Relaxed structures from a DFT study of C on O's site in SiO2 (P3221)

They can include metastable forms, forms that only their symmetry keeps from distorting, and reference structures, such as a clean host or a free molecule. Many lattices were held, and may come from another functional. Learned potentials proposed many of the starting structures, and made any amorphous part.

A supercell with the defect (1 C, 47 O and 24 Si atoms, charge -1, net moment 1 μB), relaxed in r2SCAN:
72
Lattice="0 -8.5203 -5.416 0 8.5203 -5.416 9.8384 0 -5.416" pbc="T T T"
O 8.126 0.586 -13.832
O 6.213 -1.127 -13.275
O 8.653 3.066 -13.208
Si 9.695 -4.25 -12.65
Si 7.191 -0.01 -12.651
Si 9.596 4.245 -12.616
O 8.778 -3.09 -12.021
O 6.28 1.159 -12.017
O 8.677 5.33 -11.853
O 3.232 -0.628 -11.487
O 8.137 -0.614 -11.491
O 5.73 3.667 -11.505
Si 6.219 2.279 -10.854
Si 3.788 -1.989 -10.827
Si 8.714 -1.98 -10.841
Si 8.718 6.521 -10.764
O 7.654 -6.018 -10.182
O 5.238 -1.701 -10.178
O 2.745 2.504 -10.2
O 7.673 2.49 -10.192
O 7.688 -2.515 -9.711
O 5.209 1.78 -9.7
O 2.809 -2.5 -9.646
O 0.277 1.805 -9.628
O 7.787 6.096 -9.517
Si 8.639 -6.522 -9.006
Si 1.353 -2.265 -9.004
Si 6.247 -2.27 -9.049
Si 3.753 2.009 -9.043
Si 8.679 1.998 -9.028
Si 6.247 6.278 -9.042
O 5.737 -3.683 -8.461
O 0.811 -3.659 -8.398
O 3.228 0.614 -8.434
O 8.17 0.62 -8.368
O 5.772 4.876 -8.393
O 3.848 -5.401 -7.858
O 6.349 -1.185 -7.857
O 3.846 3.09 -7.853
O 8.75 3.132 -7.879
O 1.428 -1.171 -7.82
Si 4.795 -4.236 -7.261
Si 4.772 4.276 -7.272
Si 2.39 -0.024 -7.2
Si 7.257 -0.031 -7.2
O 3.91 -3.039 -6.687
O 1.423 1.104 -6.558
O 6.307 1.101 -6.562
O 1.333 -7.4 -6.537
O 3.879 5.38 -6.523
O 0.767 -4.886 -6.066
O 3.414 -0.577 -6.1
O 0.781 3.614 -6.112
O 5.715 3.618 -6.113
O 8.215 -0.633 -6.045
Si 1.279 -6.258 -5.398
Si 3.863 -2.008 -5.397
Si 1.308 2.252 -5.432
Si 6.203 2.25 -5.43
O 5.431 -1.743 -4.922
O 0.303 -1.711 -4.767
O 2.744 2.534 -4.758
O 0.368 6.764 -4.77
O 0.293 1.764 -4.269
O 5.191 1.754 -4.268
C 2.968 -2.677 -4.054
Si 1.328 -2.292 -3.599
Si 3.741 2.001 -3.603
O 0.529 -3.6 -3.001
O 3.18 0.637 -2.956
O 1.275 -1.143 -2.405
Si 2.253 -0.027 -1.8

A supercell with the defect (1 C, 47 O and 24 Si atoms, charge -1, net moment 1 μB), relaxed in HSE06:
72
Lattice="0 -8.5203 -5.416 0 8.5203 -5.416 9.8384 0 -5.416" pbc="T T T"
O 8.135 0.595 -13.825
O 6.225 -1.118 -13.281
O 8.663 3.073 -13.216
Si 9.704 -4.25 -12.652
Si 7.205 -0.012 -12.651
Si 9.602 4.244 -12.613
O 8.789 -3.102 -12.009
O 6.298 1.149 -12.006
O 8.682 5.318 -11.843
O 3.239 -0.64 -11.499
O 8.151 -0.626 -11.504
O 5.735 3.652 -11.517
Si 6.217 2.272 -10.854
Si 3.784 -1.995 -10.829
Si 8.714 -1.987 -10.84
Si 8.712 6.514 -10.765
O 7.639 -6.016 -10.169
O 5.225 -1.703 -10.169
O 2.731 2.505 -10.185
O 7.658 2.492 -10.176
O 2.795 -2.497 -9.658
O 7.676 -2.511 -9.723
O 5.194 1.778 -9.715
O 0.263 1.807 -9.645
O 7.774 6.096 -9.527
Si 6.243 -2.263 -9.05
Si 8.637 -6.517 -9.007
Si 1.348 -2.257 -9.008
Si 3.75 2.013 -9.042
Si 8.676 2.003 -9.028
Si 6.241 6.285 -9.042
O 5.74 -3.671 -8.451
O 0.814 -3.645 -8.391
O 3.236 0.623 -8.421
O 8.174 0.633 -8.356
O 5.772 4.889 -8.386
O 3.855 -5.393 -7.868
O 6.353 -1.173 -7.87
O 3.856 3.096 -7.861
O 8.762 3.14 -7.888
O 1.43 -1.16 -7.833
Si 4.801 -4.237 -7.26
Si 4.777 4.277 -7.274
Si 2.393 -0.024 -7.201
Si 7.261 -0.031 -7.2
O 3.918 -3.05 -6.673
O 1.43 1.098 -6.552
O 6.315 1.094 -6.552
O 1.348 -7.407 -6.529
O 3.886 5.369 -6.514
O 0.778 -4.896 -6.079
O 3.406 -0.593 -6.104
O 8.214 -0.648 -6.057
O 0.782 3.602 -6.116
O 5.72 3.608 -6.126
Si 1.278 -6.263 -5.4
Si 3.857 -2.015 -5.393
Si 1.302 2.244 -5.431
Si 6.199 2.248 -5.431
O 5.417 -1.738 -4.912
O 0.295 -1.717 -4.756
O 0.354 6.764 -4.763
O 2.727 2.533 -4.746
O 0.277 1.76 -4.283
O 5.176 1.759 -4.282
C 2.964 -2.675 -4.05
Si 1.326 -2.286 -3.594
Si 3.736 2.007 -3.604
O 0.536 -3.589 -2.985
O 3.188 0.647 -2.948
O 1.281 -1.13 -2.414
Si 2.262 -0.026 -1.803

A supercell with the defect (1 C, 47 O and 24 Si atoms, charge -1, net moment 1 μB), relaxed in PBEsol:
72
Lattice="0 -8.5203 -5.416 0 8.5203 -5.416 9.8384 0 -5.416" pbc="T T T"
O 8.117 0.57 -13.854
O 6.206 -1.147 -13.25
O 8.634 3.054 -13.192
Si 9.691 -4.25 -12.651
Si 7.192 -0.014 -12.648
Si 9.586 4.246 -12.618
O 8.765 -3.081 -12.032
O 6.269 1.164 -12.025
O 8.658 5.353 -11.881
O 3.233 -0.594 -11.463
O 8.156 -0.592 -11.477
O 5.727 3.683 -11.49
Si 6.224 2.284 -10.852
Si 3.793 -1.974 -10.826
Si 8.733 -1.974 -10.837
Si 8.719 6.533 -10.769
O 7.664 -5.994 -10.201
O 5.262 -1.692 -10.197
O 2.762 2.495 -10.221
O 7.695 2.506 -10.208
O 7.716 -2.514 -9.689
O 5.23 1.77 -9.678
O 2.828 -2.501 -9.628
O 0.286 1.798 -9.62
O 7.802 6.089 -9.508
Si 8.635 -6.523 -9.011
Si 1.354 -2.267 -9.006
Si 6.254 -2.274 -9.048
Si 3.755 1.994 -9.042
Si 8.684 1.992 -9.028
Si 6.25 6.271 -9.041
O 5.734 -3.699 -8.474
O 0.806 -3.678 -8.42
O 3.233 0.584 -8.44
O 8.163 0.599 -8.39
O 5.783 4.849 -8.41
O 8.737 3.115 -7.857
O 3.827 -5.408 -7.841
O 1.403 -1.182 -7.802
O 6.327 -1.195 -7.838
O 3.816 3.077 -7.84
Si 4.786 -4.233 -7.259
Si 4.746 4.287 -7.29
Si 2.377 -0.027 -7.193
Si 7.245 -0.026 -7.2
O 3.895 -3.023 -6.695
O 1.307 -7.393 -6.562
O 1.402 1.123 -6.582
O 6.286 1.122 -6.583
O 3.85 5.404 -6.545
O 0.778 -4.863 -6.054
O 3.388 -0.565 -6.062
O 0.769 3.638 -6.088
O 5.688 3.645 -6.104
O 8.212 -0.603 -6.031
Si 1.28 -6.257 -5.404
Si 3.864 -2.008 -5.38
Si 1.308 2.26 -5.432
Si 6.197 2.27 -5.436
O 5.444 -1.724 -4.929
O 0.345 -1.716 -4.785
O 2.76 2.547 -4.775
O 0.384 6.776 -4.789
O 0.312 1.75 -4.252
O 5.208 1.75 -4.253
C 3.012 -2.719 -4.015
Si 1.352 -2.315 -3.597
Si 3.742 1.999 -3.604
O 0.533 -3.631 -3.023
O 3.179 0.619 -2.974
O 1.275 -1.169 -2.39
Si 2.249 -0.028 -1.801

A supercell with the defect (1 C, 47 O and 24 Si atoms, charge -1, net moment 1 μB), relaxed in RPBE:
72
Lattice="0 -8.5203 -5.416 0 8.5203 -5.416 9.8384 0 -5.416" pbc="T T T"
O 8.122 0.554 -13.864
O 6.192 -1.152 -13.243
O 8.637 3.04 -13.18
Si 9.684 -4.251 -12.644
Si 7.185 -0.011 -12.649
Si 9.586 4.248 -12.622
O 8.748 -3.076 -12.037
O 6.256 1.176 -12.038
O 8.642 5.363 -11.902
O 3.235 -0.58 -11.455
O 8.15 -0.576 -11.465
O 5.715 3.697 -11.467
Si 3.791 -1.973 -10.825
Si 8.732 -1.967 -10.835
Si 6.228 2.287 -10.847
Si 8.716 6.537 -10.775
O 7.691 -5.987 -10.211
O 5.272 -1.695 -10.209
O 2.786 2.499 -10.232
O 7.71 2.518 -10.216
O 7.729 -2.52 -9.672
O 5.251 1.751 -9.659
O 2.835 -2.505 -9.615
O 0.311 1.781 -9.61
O 7.804 6.077 -9.508
Si 8.65 -6.532 -9.011
Si 1.349 -2.272 -9.006
Si 6.255 -2.279 -9.045
Si 3.764 1.982 -9.038
Si 8.691 1.989 -9.028
Si 6.246 6.265 -9.042
O 5.735 -3.712 -8.472
O 3.23 0.564 -8.451
O 0.803 -3.693 -8.426
O 8.169 0.581 -8.408
O 5.779 4.834 -8.414
O 3.814 -5.419 -7.832
O 1.375 -1.184 -7.795
O 6.308 -1.193 -7.832
O 3.81 3.061 -7.824
O 8.725 3.103 -7.838
Si 4.774 -4.235 -7.253
Si 4.74 4.283 -7.282
Si 2.359 -0.024 -7.195
Si 7.24 -0.021 -7.207
O 3.873 -3.018 -6.705
O 1.303 -7.377 -6.581
O 1.38 1.141 -6.6
O 6.281 1.142 -6.602
O 3.826 5.405 -6.552
O 0.78 3.668 -6.075
O 5.694 3.668 -6.081
O 0.781 -4.845 -6.036
O 8.209 -0.586 -6.024
O 3.369 -0.549 -6.049
Si 1.292 -6.251 -5.405
Si 3.853 -2.003 -5.379
Si 1.316 2.274 -5.435
Si 6.21 2.279 -5.434
O 5.441 -1.714 -4.932
O 0.356 -1.702 -4.799
O 2.784 2.551 -4.794
O 0.389 6.779 -4.801
O 5.232 1.741 -4.24
O 0.332 1.754 -4.24
C 3.012 -2.731 -4.016
Si 1.354 -2.318 -3.602
Si 3.753 1.991 -3.607
O 0.533 -3.647 -3.042
O 3.186 0.598 -2.992
O 1.265 -1.176 -2.381
Si 2.247 -0.028 -1.806
